Relaxed surfaces of KNaMg2F6 (Fm-3m)

Miller indices refer to the conventional cell with roughly a = 7.8 Å. A slab's termination, or an adsorbate's site, needn't be the most stable one. Unless it was free, the lattice is the bulk crystal's, which may come from another functional.

A (100) slab (18 F, 3 K, 6 Mg and 3 Na atoms), relaxed in r2SCAN+rVV10 with the first 10 atoms held:
30
Lattice="5.5445 0 0 0 5.5445 0 0 0 25.3614" pbc="T T F"
Na 0 0 11.701
F 2.772 0 11.701
F 0 2.772 11.701
K 2.772 2.772 11.701
Mg 2.772 0 13.661
F 1.386 1.386 13.661
F 4.158 1.386 13.661
Mg 0 2.772 13.661
F 1.386 4.158 13.661
F 4.158 4.158 13.661
K 0 0 7.724
F 2.772 0 7.774
F 0 2.772 7.774
Na 2.772 2.772 8.237
Mg 2.772 0 9.717
Mg 0 2.772 9.717
F 1.395 1.395 9.752
F 4.149 1.395 9.752
F 1.395 4.149 9.752
F 4.149 4.149 9.752
K 0 0 15.633
F 2.772 0 15.629
F 0 2.772 15.629
Na 2.772 2.772 15.853
Mg 2.772 0 17.543
Mg 0 2.772 17.543
F 1.404 1.404 17.642
F 4.14 1.404 17.642
F 1.404 4.14 17.642
F 4.14 4.14 17.642

A (110) slab (24 F, 4 K, 8 Mg and 4 Na atoms), relaxed in r2SCAN+rVV10 with the first 16 atoms held:
40
Lattice="5.5445 0 0 0 7.8411 0 0 0 26.649" pbc="T T F"
F 0 0 11.938
Na 2.772 0 11.938
Mg 0 1.96 11.938
F 0 3.921 11.938
K 2.772 3.921 11.938
Mg 0 5.881 11.938
F 1.386 1.96 13.325
F 4.158 1.96 13.325
F 1.386 5.881 13.325
F 4.158 5.881 13.325
K 0 0 14.711
F 2.772 0 14.711
Mg 2.772 1.96 14.711
Na 0 3.921 14.711
F 2.772 3.921 14.711
Mg 2.772 5.881 14.711
F 4.411 2.197 8.181
F 4.411 5.644 8.181
F 2.607 0 8.93
K 5.432 0 9.025
Na 0.016 3.921 8.979
F 2.373 3.921 9.037
Mg 2.849 1.985 9.21
Mg 2.849 5.856 9.21
F 1.227 1.948 10.359
F 1.227 5.893 10.359
F 3.928 1.813 10.78
F 3.928 6.029 10.78
F 1.155 2.108 15.869
F 1.155 5.733 15.869
F 3.999 1.972 16.29
F 3.999 5.869 16.29
Mg 0.077 1.935 17.439
Mg 0.077 5.906 17.439
F 5.145 0 17.612
K 2.66 3.921 17.625
Na 2.789 0 17.67
F 5.379 3.921 17.719
F 1.638 1.724 18.468
F 1.638 6.117 18.468

A (211) slab (42 F, 7 K, 14 Mg and 7 Na atoms), relaxed in r2SCAN+rVV10 with the first 26 atoms held:
70
Lattice="5.5445 0 0 0 13.5812 0 0 0 26.7639" pbc="T T F"
K 0 0 11.781
F 2.772 0 11.781
Mg 0 3.395 11.781
Na 0 6.791 11.781
F 2.772 6.791 11.781
Mg 0 10.186 11.781
F 1.386 4.527 12.582
F 4.158 4.527 12.582
F 1.386 11.318 12.582
F 4.158 11.318 12.582
F 0 2.264 13.382
Na 2.772 2.264 13.382
Mg 2.772 5.659 13.382
F 0 9.054 13.382
K 2.772 9.054 13.382
Mg 2.772 12.449 13.382
F 1.386 0 14.182
F 4.158 0 14.182
F 1.386 6.791 14.182
F 4.158 6.791 14.182
Mg 0 1.132 14.983
K 0 4.527 14.983
F 2.772 4.527 14.983
Mg 0 7.922 14.983
Na 0 11.318 14.983
F 2.772 11.318 14.983
F 0.01 11.499 7.282
F 5.538 4.386 7.532
K 5.497 9.245 8.321
Na 0.216 2.453 8.543
F 2.452 2.325 8.657
Mg 5.511 5.735 8.724
Mg 0.129 12.562 8.721
F 2.811 9.417 8.807
F 4.569 0.421 9.235
F 4.039 6.781 9.177
F 1.303 6.908 9.305
F 1.795 13.133 9.394
Mg 2.823 1.125 10.086
Mg 2.772 7.999 10.107
K 2.751 4.456 10.157
F 5.299 11.335 10.154
F 0.003 4.636 10.262
Na 2.823 11.101 10.343
F 1.297 2.176 10.969
F 4.066 2.33 11.047
F 4.272 8.903 11.023
F 1.439 9.121 11.027
F 4.066 2.197 15.717
F 1.439 8.987 15.737
F 4.272 9.205 15.741
F 1.297 2.351 15.795
Na 2.823 7.008 16.421
F 0.003 13.472 16.502
K 2.751 0.071 16.607
F 5.299 6.774 16.61
Mg 2.823 3.402 16.678
Mg 2.772 10.109 16.657
F 1.795 4.976 17.37
F 4.569 4.107 17.529
F 1.303 11.2 17.459
F 4.039 11.327 17.587
Mg 0.129 5.546 18.043
F 2.811 8.691 17.957
Mg 5.511 12.373 18.04
F 2.452 2.202 18.107
Na 0.216 2.074 18.221
K 5.497 8.863 18.443
F 5.538 0.142 19.232
F 0.01 6.609 19.482

A (210) slab (36 F, 6 K, 12 Mg and 6 Na atoms), relaxed in r2SCAN+rVV10 with the first 20 atoms held:
60
Lattice="7.8411 0 0 -3.9206 8.7666 0 0 0 25.2033" pbc="T T F"
F 1.96 1.753 11.287
F 5.881 1.753 11.287
Mg -1.96 6.137 11.287
F 0 6.137 11.287
Mg 1.96 6.137 11.287
F 3.921 6.137 11.287
Na 0 3.507 12.163
K 3.921 3.507 12.163
F -1.96 7.89 12.163
F 1.96 7.89 12.163
F 0 0.877 13.04
Mg 1.96 0.877 13.04
F 3.921 0.877 13.04
Mg 5.881 0.877 13.04
F -1.96 5.26 13.04
F 1.96 5.26 13.04
F 1.96 2.63 13.917
F 5.881 2.63 13.917
K 0 7.013 13.917
Na 3.921 7.013 13.917
F 0 7.647 7.463
F 3.921 7.846 7.491
Mg -1.947 7.959 7.917
Mg 1.947 7.959 7.917
F 2.122 3.861 7.961
F 5.719 3.861 7.961
K 0 5.07 8.633
F 2.126 0.813 8.771
F 5.715 0.813 8.771
Na 3.921 4.855 8.82
F -2.06 6.81 9.383
F 2.06 6.81 9.383
F 0 2.55 9.514
Mg 1.961 2.68 9.461
Mg 5.88 2.68 9.461
F 3.921 2.663 9.704
K 0 0.064 10.481
Na 3.921 0.529 10.615
F -1.872 4.326 10.569
F 1.872 4.326 10.569
F -2.093 8.601 14.716
F 2.093 8.601 14.716
F 0 4.413 14.754
Mg 1.98 4.353 14.783
Mg 5.861 4.353 14.783
F 3.921 4.481 14.82
F -1.97 6.128 15.791
F 1.97 6.128 15.791
K 0 1.792 15.975
Mg -1.933 7.953 16.488
Mg 1.933 7.953 16.488
Na 3.921 1.984 16.583
F 1.914 3.678 16.635
F 5.927 3.678 16.635
Na 0 5.126 16.843
F 0 7.463 16.827
F 3.921 7.722 16.857
F 2.172 0.838 17.301
F 5.669 0.838 17.301
K 3.921 5.154 17.343
